Relaxed structures: Pnma NiSi(111) on Fm-3m InTe(100)

3 cells of NiSi(111) on 6 of InTe(100), with [1-10] along [001]; the film is strained by +2.6% and −1.5% in the plane and +0.0% along its normal. The learned potential PET-MAD placed the film on the substrate, for up to three pairs of terminations. DFT then relaxed up to 6 Å on each side of the interface, with the rest of the substrate held and the rest of the film rigid, and the same atoms of each slab alone.

The interface (24 In, 60 Ni, 60 Si and 24 Te atoms), relaxed in r2SCAN+rVV10:
168
Lattice="4.3823 4.3823 0 -13.1468 13.1468 0 0 0 35.84" pbc="T T F"
Te -0.003 4.377 6.667
Te 4.38 4.377 6.667
Te -4.385 8.76 6.667
Te -0.003 8.76 6.667
Te -8.767 13.142 6.667
Te -4.385 13.142 6.667
In -2.194 6.565 6.951
In 2.188 6.565 6.951
In -6.577 10.947 6.951
In -2.194 10.947 6.951
In -10.959 15.329 6.951
In -6.576 15.329 6.951
In 0.001 4.377 9.779
In -4.381 8.759 9.779
In 0.001 8.759 9.779
In -8.763 13.142 9.779
In -4.381 13.142 9.779
In -8.763 17.524 9.779
Te -2.191 6.57 9.963
Te 2.191 6.57 9.963
Te -6.574 10.952 9.963
Te -2.191 10.952 9.963
Te -10.956 15.335 9.963
Te -6.574 15.335 9.963
In -1.925 2.474 12.937
In -2.183 6.642 13.027
In -6.85 10.804 13.047
In -2.246 10.89 12.993
In -6.64 15.244 12.992
In 2.271 2.358 13.066
Te -4.361 4.44 13.054
Te 0.237 4.726 13.072
Te -4.607 12.888 13.126
Te -8.954 13.083 13.126
Te 0.158 0.164 13.166
Te -4.449 8.767 13.176
Te -1.62 2.796 15.958
In 0.75 5.136 15.987
Te -6.456 6.598 15.951
Te -6.988 14.656 15.969
Te -2.211 6.483 16.13
In -4.666 8.786 16.115
In -5.034 12.233 16.06
In -12.778 13.289 16.128
Te 2.409 2.773 16.245
In -9.37 13.043 16.241
In -0.068 8.745 16.313
Te -7.583 10.539 16.262
Ni -1.034 4.639 17.69
Ni -3.807 10.532 17.704
Ni -11.171 11.957 17.739
Ni -0.104 2.024 17.922
Ni -5.837 13.804 18.033
Ni -3.002 7.864 18.063
Si -7.542 12.391 18.642
Si 2.632 5.034 18.714
Si -4.705 6.469 18.675
Ni 2.405 2.702 18.838
Ni -7.754 10.074 18.845
Ni -0.506 8.536 18.916
Si -2.689 3.903 19.027
Si -1.583 6.406 19.034
Si -5.525 9.769 18.98
Si -4.482 12.301 18.995
Si -11.854 13.723 18.999
Si -8.495 15.597 19.024
Ni -9.549 13.442 19.14
Ni 0.653 6.105 19.222
Ni -6.627 7.607 19.224
Si 0.372 3.796 19.321
Si -2.503 9.648 19.384
Si -9.781 11.144 19.405
Ni -1.418 2.36 20.186
Ni -4.333 8.207 20.181
Ni -7.248 14.052 20.191
Ni 3.966 4.25 20.444
Ni -3.332 5.744 20.426
Ni -6.228 11.575 20.4
Si 2.145 2.831 21.1
Si -0.77 8.686 21.148
Si -8.05 10.139 21.105
Ni -0.987 6.349 21.341
Ni -3.91 12.194 21.335
Ni -11.21 13.657 21.315
Si -2.093 4.181 21.541
Si 1.228 6.038 21.483
Si -6.072 7.5 21.477
Si -5.001 10.015 21.533
Si -8.994 13.34 21.456
Si -7.915 15.852 21.545
Ni 0.135 3.9 21.648
Ni -2.782 9.75 21.693
Ni -10.073 11.205 21.689
Si -0.05 1.579 21.903
Si -2.978 7.432 21.91
Si -5.886 13.265 21.901
Ni 2.505 4.511 22.626
Ni -4.788 5.983 22.639
Ni -7.707 11.825 22.626
Ni 0.568 7.844 22.892
Ni -6.733 9.313 22.879
Ni -9.656 15.15 22.877
Si -1.234 6.422 23.614
Si -4.156 12.265 23.614
Si -11.459 13.726 23.614
Ni -1.448 4.103 23.82
Ni -4.37 9.946 23.82
Ni -7.291 15.789 23.82
Si 0.776 3.816 23.976
Si 1.837 6.302 24.025
Si -5.467 7.763 24.025
Si -2.145 9.659 23.976
Si -9.449 11.12 23.976
Si -8.388 13.606 24.025
Ni -0.323 1.629 24.181
Ni -3.244 7.472 24.181
Ni -6.166 13.315 24.181
Si -3.457 5.153 24.385
Si -6.379 10.996 24.385
Si -9.3 16.839 24.385
Ni 2.039 2.272 25.107
Ni -0.882 8.116 25.107
Ni -8.186 9.576 25.107
Ni 0.102 5.608 25.361
Ni -2.819 11.451 25.361
Ni -10.123 12.912 25.361
Si -1.682 4.159 26.112
Si -4.603 10.002 26.112
Si -7.525 15.845 26.112
Ni 2.492 6.236 26.26
Ni -4.812 7.697 26.26
Ni -7.734 13.54 26.26
Si 0.331 1.545 26.47
Si 1.359 4.078 26.531
Si -2.591 7.388 26.47
Si -1.563 9.921 26.531
Si -8.867 11.382 26.531
Si -5.512 13.231 26.47
Ni 3.594 3.763 26.648
Ni -3.709 5.224 26.648
Ni -6.631 11.067 26.648
Si 0.485 7.28 26.853
Si -6.819 8.741 26.853
Si -9.741 14.584 26.853
Ni -1.358 5.821 27.61
Ni -4.279 11.664 27.61
Ni -11.583 13.124 27.61
Ni -0.366 3.313 27.901
Ni -3.287 9.156 27.901
Ni -10.591 10.617 27.901
Si 2.329 6.246 28.612
Si -4.975 7.707 28.612
Si -7.897 13.55 28.612
Ni 1.95 3.91 28.761
Ni -5.353 5.371 28.761
Ni -8.275 11.214 28.761
Si 0.889 1.748 29.031
Si -3.14 5.249 28.996
Si -2.032 7.591 29.031
Si -6.061 11.092 28.996
Si -4.954 13.434 29.031
Si -8.983 16.935 28.996
Ni 0.277 7.456 29.057
Ni -7.027 8.917 29.057
Ni -9.948 14.759 29.057
Si 0.166 5.188 29.233
Si -2.756 11.031 29.233
Si -10.06 12.492 29.233

The strained slab of Pnma NiSi(111) alone (60 Ni and 60 Si atoms), relaxed in r2SCAN+rVV10:
120
Lattice="4.3823 4.3823 0 -13.1468 13.1468 0 0 0 25.6" pbc="T T F"
Ni -0.864 4.476 7.118
Ni -3.785 10.319 7.118
Ni -11.089 11.779 7.118
Ni -0.086 1.962 7.485
Ni -3.007 7.805 7.485
Ni -5.929 13.648 7.485
Si 2.546 4.974 7.824
Si -4.757 6.435 7.824
Si -7.679 12.278 7.824
Si -1.514 6.34 8.132
Si -4.436 12.182 8.132
Si -11.739 13.643 8.132
Ni 2.407 2.63 8.218
Si -2.669 3.844 8.164
Ni -0.514 8.473 8.218
Si -5.591 9.687 8.164
Ni -7.818 9.934 8.218
Si -8.512 15.53 8.164
Ni 0.695 6.145 8.491
Ni -6.609 7.606 8.491
Ni -9.53 13.449 8.491
Si 0.491 3.794 8.678
Si -2.43 9.637 8.678
Si -9.734 11.098 8.678
Ni -1.42 2.365 9.454
Ni -4.341 8.208 9.454
Ni -7.263 14.051 9.454
Ni 4.01 4.28 9.571
Ni -3.294 5.741 9.571
Ni -6.215 11.584 9.571
Si 2.196 2.859 10.411
Si -0.726 8.702 10.411
Si -8.03 10.162 10.411
Ni -0.982 6.383 10.555
Ni -3.903 12.226 10.555
Ni -11.207 13.687 10.555
Si 1.238 6.059 10.732
Si -6.066 7.52 10.732
Si -8.988 13.363 10.732
Si -2.082 4.201 10.753
Si -5.003 10.044 10.753
Si -7.925 15.887 10.753
Ni 0.148 3.911 10.942
Ni -2.774 9.754 10.942
Ni -10.078 11.214 10.943
Si -0.049 1.571 11.135
Si -2.97 7.414 11.135
Si -5.892 13.257 11.135
Ni 2.526 4.538 11.887
Ni -4.778 5.999 11.887
Ni -7.699 11.842 11.887
Ni 0.589 7.869 12.146
Ni -6.715 9.33 12.146
Ni -9.636 15.173 12.146
Si -1.222 6.446 12.862
Si -4.144 12.289 12.862
Si -11.447 13.75 12.862
Ni -1.436 4.127 13.067
Ni -4.358 9.97 13.067
Ni -7.279 15.813 13.067
Si 0.788 3.84 13.223
Si -2.133 9.683 13.223
Si -9.437 11.143 13.223
Si 1.849 6.326 13.271
Si -5.455 7.787 13.271
Si -8.376 13.63 13.271
Ni -0.311 1.653 13.428
Ni -3.233 7.496 13.428
Ni -6.154 13.339 13.428
Si -3.445 5.177 13.632
Si -6.367 11.02 13.632
Si -9.288 16.863 13.632
Ni 2.051 2.296 14.353
Ni -0.87 8.139 14.353
Ni -8.174 9.6 14.353
Ni 0.114 5.632 14.608
Ni -2.807 11.475 14.608
Ni -10.111 12.936 14.608
Si -1.67 4.183 15.359
Si -4.591 10.026 15.359
Si -7.513 15.869 15.359
Ni 2.504 6.26 15.507
Ni -4.8 7.721 15.507
Ni -7.722 13.564 15.507
Si 0.343 1.569 15.717
Si -2.579 7.412 15.717
Si -5.5 13.255 15.717
Si 1.371 4.102 15.778
Si -1.551 9.945 15.778
Si -8.855 11.406 15.778
Ni 3.606 3.787 15.895
Ni -3.698 5.247 15.895
Ni -6.619 11.091 15.895
Si 0.496 7.304 16.1
Si -6.807 8.765 16.1
Si -9.729 14.608 16.1
Ni -1.346 5.845 16.857
Ni -4.267 11.688 16.857
Ni -11.571 13.148 16.857
Ni -0.354 3.337 17.148
Ni -3.275 9.18 17.148
Ni -10.579 10.641 17.148
Si 2.341 6.27 17.859
Si -4.963 7.731 17.859
Si -7.885 13.574 17.859
Ni 1.962 3.934 18.008
Ni -5.341 5.395 18.008
Ni -8.263 11.238 18.008
Si -3.128 5.273 18.243
Si -6.049 11.116 18.243
Si -8.971 16.959 18.243
Si 0.901 1.772 18.278
Ni 0.289 7.48 18.304
Si -2.02 7.615 18.278
Ni -7.015 8.94 18.304
Si -4.942 13.458 18.278
Ni -9.937 14.783 18.304
Si 0.178 5.212 18.48
Si -2.744 11.055 18.48
Si -10.048 12.515 18.48

The interface (24 In, 60 Ni, 60 Si and 24 Te atoms), relaxed in r2SCAN+rVV10:
168
Lattice="4.3823 4.3823 0 -13.1468 13.1468 0 0 0 35.84" pbc="T T F"
Te -0.003 4.377 6.538
Te 4.38 4.377 6.538
Te -4.385 8.76 6.538
Te -0.003 8.76 6.538
Te -8.767 13.142 6.538
Te -4.385 13.142 6.538
In -2.194 6.565 6.823
In 2.188 6.565 6.823
In -6.577 10.947 6.823
In -2.194 10.947 6.823
In -10.959 15.329 6.823
In -6.576 15.329 6.823
In 0.001 4.377 9.651
In -4.381 8.759 9.651
In 0.001 8.759 9.651
In -8.763 13.142 9.651
In -4.381 13.142 9.651
In -8.763 17.524 9.651
Te -2.191 6.57 9.835
Te 2.191 6.57 9.835
Te -6.574 10.952 9.835
Te -2.191 10.952 9.835
Te -10.956 15.335 9.835
Te -6.574 15.335 9.835
In 2.167 2.246 12.793
In -2.18 6.668 12.837
Te -4.313 4.391 12.946
Te -4.556 8.689 12.911
In -2.25 10.78 12.933
In -10.802 11.038 12.931
In -6.638 10.959 12.886
Te -13.108 13.124 12.863
Te -4.36 13.085 12.898
In -2.138 2.157 12.976
Te -8.642 13.304 12.95
Te -0.002 4.412 13.092
Te -10.875 15.122 15.741
In -4.366 12.729 15.805
In -3.968 4.408 15.948
Te -2.292 6.814 15.924
Te -2.509 10.448 15.935
Te -10.466 11.258 15.946
Te -2.139 2.156 16.033
Te -6.696 10.989 15.993
In -8.719 17.3 16.005
In 0.108 4.406 16.201
In -4.952 8.463 16.189
In -8.343 13.587 16.243
Ni -1.398 8.559 17.718
Ni -8.717 10.02 17.691
Ni 1.501 2.679 17.947
Si -0.297 1.361 18.404
Si -3.224 7.175 18.466
Si -6.036 13.067 18.459
Ni -6.28 10.758 18.595
Si -1.15 4.698 18.685
Ni -3.431 4.842 18.697
Si -11.344 11.982 18.689
Ni -9.209 16.585 18.661
Si -0.09 7.04 18.798
Si -7.38 8.509 18.76
Si -4.021 10.551 18.757
Si -10.228 14.32 18.774
Ni -2.23 2.486 18.887
Ni -5.132 8.344 18.9
Ni -8.033 14.112 18.924
Si -5.436 6.014 19.095
Si -8.329 11.812 19.148
Si 1.924 4.542 19.171
Ni -2.793 8.976 19.85
Ni 0.087 3.155 19.89
Ni -10.107 10.446 19.882
Ni -12.032 13.807 20.141
Ni -1.848 6.453 20.189
Ni -4.744 12.29 20.224
Si -3.66 5.028 20.914
Si -6.556 10.864 20.857
Si -9.467 16.732 20.884
Ni 0.55 7.104 21.083
Ni -6.75 8.542 21.085
Ni -9.671 14.385 21.09
Si -1.615 2.402 21.199
Si -4.524 8.249 21.202
Si -7.444 14.089 21.22
Si -0.563 4.916 21.28
Si -3.479 10.732 21.297
Si -10.797 12.239 21.281
Ni -5.64 6.103 21.44
Ni -8.567 11.934 21.45
Ni 1.662 4.645 21.471
Si 1.457 2.328 21.642
Si -1.477 8.159 21.645
Si -8.758 9.621 21.646
Ni -0.348 0.879 22.391
Ni -3.278 6.714 22.395
Ni -6.201 12.55 22.391
Ni -2.284 4.203 22.639
Ni -5.209 10.039 22.636
Ni -8.13 15.886 22.631
Si 0.286 7.16 23.371
Si -7.018 8.62 23.371
Si -9.94 14.463 23.371
Ni 0.072 4.84 23.576
Ni -2.85 10.683 23.576
Ni -10.154 12.144 23.576
Si 2.296 4.553 23.732
Si -5.008 6.014 23.732
Si -7.929 11.857 23.732
Si -1.025 2.657 23.781
Si -3.947 8.5 23.781
Si -6.868 14.343 23.781
Ni 1.197 2.366 23.937
Ni -1.725 8.209 23.937
Ni -9.028 9.67 23.937
Si -1.938 5.89 24.141
Si -4.859 11.733 24.141
Si -12.163 13.194 24.141
Ni -3.731 4.47 24.841
Ni -6.653 10.312 24.841
Ni -9.574 16.155 24.841
Ni 1.627 6.347 25.116
Ni -5.677 7.808 25.116
Ni -8.599 13.651 25.116
Si -0.178 4.92 25.858
Si -3.099 10.763 25.858
Si -10.403 12.224 25.858
Ni -0.385 2.593 26.047
Ni -3.306 8.436 26.047
Ni -6.228 14.279 26.047
Si 1.846 2.304 26.214
Si 2.914 4.813 26.233
Si -4.39 6.274 26.233
Si -1.076 8.147 26.214
Si -8.379 9.607 26.214
Si -7.312 12.117 26.233
Ni -2.174 5.97 26.437
Ni -5.096 11.813 26.437
Ni -12.399 13.274 26.437
Si -2.398 3.642 26.599
Si -5.32 9.485 26.599
Si -8.241 15.328 26.599
Ni 0.175 6.619 27.349
Ni -7.129 8.08 27.349
Ni -10.05 13.923 27.349
Ni 1.212 4.126 27.544
Ni -1.71 9.969 27.544
Ni -9.013 11.43 27.544
Si -0.575 2.736 28.404
Si -3.496 8.579 28.404
Si -6.418 14.423 28.404
Ni 3.459 4.809 28.489
Ni -3.845 6.27 28.489
Ni -6.767 12.113 28.489
Si 2.463 2.625 28.741
Si -0.459 8.468 28.741
Si -7.763 9.929 28.741
Ni -2.572 3.976 28.783
Ni -5.494 9.819 28.783
Ni -8.415 15.662 28.783
Si -1.671 6.313 28.866
Si -4.592 12.156 28.866
Si -11.896 13.617 28.866
Si 1.632 6.023 29.08
Si -5.671 7.484 29.08
Si -8.593 13.327 29.08
Ni -0.216 4.773 29.353
Ni -3.138 10.616 29.353
Ni -10.442 12.076 29.353

The strained slab of Pnma NiSi(111) alone (60 Ni and 60 Si atoms), relaxed in r2SCAN+rVV10:
120
Lattice="4.3823 4.3823 0 -13.1468 13.1468 0 0 0 25.6" pbc="T T F"
Ni 1.508 2.439 7.144
Ni -1.414 8.282 7.144
Ni -8.718 9.743 7.144
Si -0.332 1.177 7.423
Si -3.253 7.019 7.423
Si -6.175 12.862 7.423
Si 0.075 6.787 7.706
Si -7.229 8.248 7.706
Si -10.15 14.091 7.706
Si -1.144 4.586 7.776
Ni -3.41 4.688 7.787
Si -4.065 10.429 7.776
Ni -6.332 10.531 7.787
Si -11.369 11.89 7.776
Ni -9.253 16.374 7.787
Ni -2.134 2.405 8.057
Si 1.905 4.47 8.113
Si -5.398 5.931 8.113
Ni -5.056 8.248 8.057
Si -8.32 11.774 8.113
Ni -7.977 14.091 8.057
Ni 0.109 3.092 8.983
Ni -2.813 8.935 8.983
Ni -10.117 10.396 8.983
Ni -1.785 6.442 9.177
Ni -4.706 12.285 9.177
Ni -12.01 13.746 9.176
Si -3.601 5.032 9.956
Si -6.523 10.875 9.956
Si -9.444 16.718 9.956
Ni 0.56 7.091 10.12
Ni -6.743 8.552 10.12
Ni -9.665 14.395 10.12
Si -1.6 2.4 10.297
Si -0.547 4.908 10.328
Si -4.522 8.242 10.297
Si -3.468 10.751 10.328
Si -10.772 12.212 10.328
Si -7.444 14.085 10.297
Ni 1.685 4.629 10.478
Ni -5.619 6.09 10.478
Ni -8.54 11.933 10.478
Si 1.484 2.298 10.689
Si -1.438 8.141 10.689
Si -8.741 9.602 10.689
Ni -0.328 0.867 11.444
Ni -3.25 6.71 11.444
Ni -6.171 12.553 11.444
Ni -2.266 4.205 11.706
Ni -5.188 10.048 11.706
Ni -8.109 15.891 11.706
Si 0.304 7.165 12.42
Si -7 8.626 12.42
Si -9.922 14.469 12.42
Ni 0.089 4.845 12.625
Ni -2.832 10.688 12.625
Ni -10.136 12.149 12.625
Si -1.008 2.663 12.83
Si 2.314 4.558 12.781
Si -4.99 6.019 12.781
Si -3.929 8.506 12.83
Si -7.911 11.862 12.781
Si -6.851 14.349 12.83
Ni 1.215 2.372 12.986
Ni -1.707 8.215 12.986
Ni -9.011 9.676 12.986
Si -1.92 5.896 13.19
Si -4.841 11.739 13.19
Si -12.145 13.199 13.19
Ni -3.713 4.475 13.89
Ni -6.635 10.318 13.89
Ni -9.556 16.161 13.89
Ni 1.644 6.352 14.165
Ni -5.659 7.813 14.165
Ni -8.581 13.656 14.165
Si -0.16 4.926 14.907
Si -3.081 10.769 14.907
Si -10.385 12.229 14.907
Ni -0.367 2.598 15.096
Ni -3.288 8.441 15.096
Ni -6.21 14.284 15.096
Si 1.864 2.309 15.263
Si 2.932 4.818 15.282
Si -4.372 6.279 15.282
Si -1.058 8.152 15.263
Si -8.361 9.613 15.263
Si -7.294 12.122 15.282
Ni -2.156 5.975 15.486
Ni -5.078 11.819 15.486
Ni -12.381 13.279 15.486
Si -2.38 3.647 15.649
Si -5.302 9.491 15.649
Si -8.223 15.334 15.649
Ni 0.193 6.624 16.398
Ni -7.111 8.085 16.398
Ni -10.032 13.928 16.398
Ni 1.23 4.131 16.593
Ni -1.692 9.974 16.593
Ni -8.995 11.435 16.593
Si -0.557 2.742 17.453
Ni 3.477 4.814 17.538
Ni -3.827 6.275 17.538
Si -3.479 8.585 17.453
Ni -6.749 12.118 17.538
Si -6.4 14.428 17.453
Si 2.48 2.63 17.79
Ni -2.555 3.982 17.832
Si -0.441 8.473 17.79
Ni -5.476 9.825 17.832
Si -7.745 9.934 17.79
Ni -8.398 15.668 17.832
Si -1.653 6.319 17.915
Si -4.574 12.162 17.915
Si -11.878 13.622 17.915
Si 1.65 6.029 18.129
Si -5.654 7.489 18.129
Si -8.575 13.332 18.129
Ni -0.198 4.778 18.402
Ni -3.12 10.621 18.402
Ni -10.424 12.082 18.402

The interface (24 In, 60 Ni, 60 Si and 24 Te atoms), relaxed in r2SCAN+rVV10:
168
Lattice="4.3823 4.3823 0 -13.1468 13.1468 0 0 0 38.4" pbc="T T F"
Te -0.003 4.377 7.636
Te 4.38 4.377 7.636
Te -4.385 8.76 7.636
Te -0.003 8.76 7.636
Te -8.767 13.142 7.636
Te -4.385 13.142 7.636
In -2.194 6.565 7.92
In 2.188 6.565 7.92
In -6.577 10.947 7.92
In -2.194 10.947 7.92
In -10.959 15.329 7.92
In -6.576 15.329 7.92
In 0.001 4.377 10.748
In -4.381 8.759 10.748
In 0.001 8.759 10.748
In -8.763 13.142 10.748
In -4.381 13.142 10.748
In -8.763 17.524 10.748
Te -2.191 6.57 10.932
Te 2.191 6.57 10.932
Te -6.574 10.952 10.932
Te -2.191 10.952 10.932
Te -10.956 15.335 10.932
Te -6.574 15.335 10.932
In 2.146 6.565 13.925
In -6.496 10.996 13.935
Te -8.692 13.193 13.927
In 2.181 2.183 14.003
Te 0.002 4.371 14.049
In -2.339 6.385 14.002
Te -0.161 8.591 13.969
Te -8.65 8.85 14.027
In -2.243 10.861 14.002
In -10.888 10.972 14.047
Te -8.779 17.512 14.038
Te -4.485 8.653 14.062
In -8.634 13.186 16.871
Te -2.014 2.382 16.983
In -4.503 8.637 16.997
Te -2.379 10.591 17.035
Te -10.79 11.092 17.022
Te -6.314 11.371 16.956
Te -10.914 15.241 16.985
In 0.043 0.049 17.053
Te -2.756 6.196 17.081
In 0.197 4.364 17.166
In -0.454 8.247 17.206
In -8.369 8.955 17.244
Si -5.746 8.265 19.325
Si 1.48 6.701 19.417
Si -8.806 13.935 19.427
Si 3.57 4.131 19.6
Ni 1.256 4.395 19.648
Si -3.669 5.614 19.61
Ni -1.581 10.334 19.55
Si -6.625 11.35 19.622
Ni -8.883 11.66 19.725
Si -5.582 14.098 19.78
Ni -10.699 15.137 19.828
Si 0.217 2.401 19.865
Ni -0.407 7.883 19.891
Si -2.617 8.36 19.902
Ni -7.757 9.243 19.89
Si -0.72 5.529 20.101
Si -3.623 11.32 20.137
Si -10.951 12.754 20.127
Ni -2.453 4.117 20.803
Ni -5.368 9.933 20.835
Ni -8.329 15.753 20.783
Ni -1.473 1.537 21.04
Ni -4.342 7.409 20.975
Ni -7.251 13.238 20.97
Si -1.828 10.313 21.806
Si 1.031 4.457 21.864
Si -9.172 11.791 21.885
Ni 0.885 2.111 22.083
Ni -2.015 7.959 22.096
Ni -9.335 9.438 22.055
Si -10.04 15 22.139
Si 4.123 4.354 22.218
Si -3.177 5.85 22.243
Si 0.214 7.721 22.173
Si -7.102 9.167 22.169
Si -6.081 11.694 22.249
Ni -0.942 5.542 22.435
Ni -3.842 11.375 22.441
Ni -11.172 12.835 22.445
Si -1.161 3.211 22.585
Si -4.051 9.049 22.58
Si -7.001 14.89 22.565
Ni 1.444 6.154 23.335
Ni -5.853 7.614 23.32
Ni -8.774 13.47 23.339
Ni 2.421 3.644 23.599
Ni -4.88 5.112 23.606
Ni -7.805 10.951 23.6
Si 0.61 2.226 24.335
Si -2.31 8.068 24.341
Si -5.231 13.911 24.322
Ni -2.521 5.75 24.534
Ni -5.442 11.593 24.534
Ni -12.746 13.053 24.534
Si -0.296 5.462 24.69
Si 0.765 7.949 24.738
Si -6.539 9.41 24.738
Si -3.217 11.305 24.69
Si -10.521 12.766 24.69
Si -9.46 15.253 24.738
Ni -1.395 3.276 24.895
Ni -4.317 9.119 24.895
Ni -7.238 14.962 24.895
Si 2.774 5.339 25.098
Si -4.529 6.8 25.098
Si -7.451 12.643 25.098
Ni 0.976 3.917 25.801
Ni -1.945 9.76 25.801
Ni -9.249 11.221 25.801
Ni -0.967 7.249 26.078
Ni -8.271 8.709 26.078
Ni -11.192 14.552 26.078
Si -2.769 5.838 26.816
Si -5.69 11.681 26.816
Si -12.994 13.142 26.816
Ni -2.974 3.505 27.003
Ni -5.895 9.348 27.003
Ni -8.816 15.191 27.003
Si -0.739 3.208 27.19
Si 0.328 5.726 27.203
Si -6.975 7.186 27.203
Si -3.66 9.051 27.19
Si -9.897 13.03 27.203
Si -6.582 14.894 27.19
Ni 2.544 5.419 27.388
Ni -4.76 6.88 27.388
Ni -7.682 12.723 27.388
Si 2.29 3.097 27.544
Si -0.631 8.94 27.544
Si -7.935 10.4 27.544
Ni 0.488 1.671 28.359
Ni -2.433 7.514 28.359
Ni -5.355 13.357 28.359
Ni -1.385 5.043 28.487
Ni -4.306 10.886 28.487
Ni -11.61 12.347 28.487
Si -3.283 3.614 29.276
Si -6.205 9.457 29.276
Si -9.127 15.3 29.276
Ni 0.883 5.659 29.452
Ni -6.421 7.119 29.452
Ni -9.342 12.962 29.452
Si -0.136 3.55 29.738
Si -3.057 9.393 29.738
Si -10.361 10.854 29.738
Ni 2.097 3.317 29.757
Si 3.093 5.465 29.782
Si -4.211 6.926 29.782
Ni -0.825 9.16 29.757
Ni -8.129 10.621 29.757
Si -7.132 12.769 29.782
Si -0.988 6.815 30.094
Si -3.91 12.658 30.094
Si -11.214 14.118 30.094
Ni -2.739 5.463 30.463
Ni -5.661 11.306 30.463
Ni -8.582 17.149 30.463
Ni -1.919 2.934 30.838
Ni -4.841 8.777 30.838
Ni -7.763 14.62 30.838

The strained slab of Pnma NiSi(111) alone (60 Ni and 60 Si atoms), relaxed in r2SCAN+rVV10:
120
Lattice="4.3823 4.3823 0 -13.1468 13.1468 0 0 0 25.6" pbc="T T F"
Si 1.391 6.484 7.075
Si -5.912 7.944 7.075
Si -8.834 13.787 7.075
Si 3.604 4.094 7.308
Ni 1.322 4.211 7.32
Si -3.7 5.554 7.308
Ni -1.599 10.054 7.32
Si -6.622 11.398 7.308
Ni -8.904 11.514 7.32
Si 0.342 2.094 7.369
Si -2.579 7.938 7.369
Si -5.501 13.78 7.369
Ni -0.379 7.76 7.6
Ni -7.683 9.221 7.6
Ni -10.604 15.064 7.6
Si -0.733 5.391 7.693
Si -3.655 11.234 7.693
Si -10.959 12.695 7.693
Ni -2.445 3.999 8.433
Ni -5.366 9.843 8.433
Ni -8.288 15.685 8.433
Ni -1.444 1.509 8.715
Ni -4.366 7.352 8.715
Ni -7.288 13.195 8.716
Si 1.085 4.448 9.499
Si -1.837 10.291 9.499
Si -9.14 11.752 9.499
Ni 0.899 2.115 9.709
Ni -2.022 7.958 9.709
Ni -9.326 9.419 9.708
Si 0.213 7.654 9.81
Si -7.091 9.115 9.81
Si -10.013 14.958 9.81
Si 4.152 4.324 9.863
Si -3.152 5.784 9.863
Si -6.073 11.627 9.863
Ni -0.924 5.501 10.059
Ni -3.846 11.344 10.059
Ni -11.149 12.805 10.059
Si -1.128 3.184 10.22
Si -4.049 9.027 10.22
Si -6.971 14.87 10.22
Ni 1.465 6.123 10.992
Ni -5.839 7.583 10.992
Ni -8.761 13.427 10.992
Ni 2.446 3.613 11.243
Ni -4.858 5.073 11.243
Ni -7.779 10.916 11.243
Si 0.625 2.195 11.963
Si -2.296 8.038 11.963
Si -5.218 13.881 11.963
Ni -2.504 5.717 12.176
Ni -5.426 11.56 12.176
Ni -12.729 13.021 12.176
Si -0.28 5.43 12.332
Si -3.201 11.273 12.332
Si -10.505 12.733 12.332
Si 0.781 7.916 12.38
Si -6.523 9.377 12.38
Si -9.444 15.22 12.38
Ni -1.379 3.243 12.537
Ni -4.3 9.086 12.537
Ni -7.222 14.929 12.537
Si 2.791 5.306 12.74
Si -4.513 6.767 12.74
Si -7.435 12.61 12.74
Ni 0.993 3.885 13.443
Ni -1.929 9.728 13.443
Ni -9.233 11.188 13.443
Ni -0.951 7.216 13.72
Ni -8.255 8.677 13.72
Ni -11.176 14.52 13.72
Si -2.753 5.805 14.458
Si -5.674 11.648 14.458
Si -12.978 13.109 14.458
Ni -2.957 3.473 14.646
Ni -5.879 9.316 14.646
Ni -8.8 15.159 14.646
Si -0.722 3.175 14.832
Si 0.345 5.693 14.845
Si -6.959 7.154 14.845
Si -3.644 9.018 14.832
Si -9.881 12.997 14.845
Si -6.565 14.861 14.832
Ni 2.56 5.386 15.03
Ni -4.744 6.847 15.03
Ni -7.665 12.69 15.03
Si 2.307 3.064 15.186
Si -0.615 8.907 15.186
Si -7.919 10.368 15.186
Ni 0.505 1.639 16.001
Ni -2.417 7.482 16.001
Ni -5.339 13.325 16.001
Ni -1.368 5.011 16.129
Ni -4.29 10.854 16.129
Ni -11.594 12.314 16.129
Si -3.267 3.581 16.918
Si -6.189 9.424 16.918
Si -9.11 15.267 16.918
Ni 0.899 5.626 17.094
Ni -6.405 7.087 17.094
Ni -9.326 12.93 17.094
Ni 2.113 3.284 17.399
Si -0.119 3.518 17.38
Si 3.11 5.432 17.424
Si -4.194 6.893 17.424
Ni -0.809 9.127 17.399
Si -3.041 9.361 17.38
Ni -8.112 10.588 17.399
Si -10.345 10.821 17.38
Si -7.116 12.736 17.424
Si -0.972 6.782 17.736
Si -3.893 12.625 17.736
Si -11.197 14.086 17.736
Ni -2.723 5.43 18.105
Ni -5.644 11.273 18.105
Ni -8.566 17.116 18.105
Ni -1.903 2.902 18.48
Ni -4.825 8.745 18.48
Ni -7.746 14.588 18.48
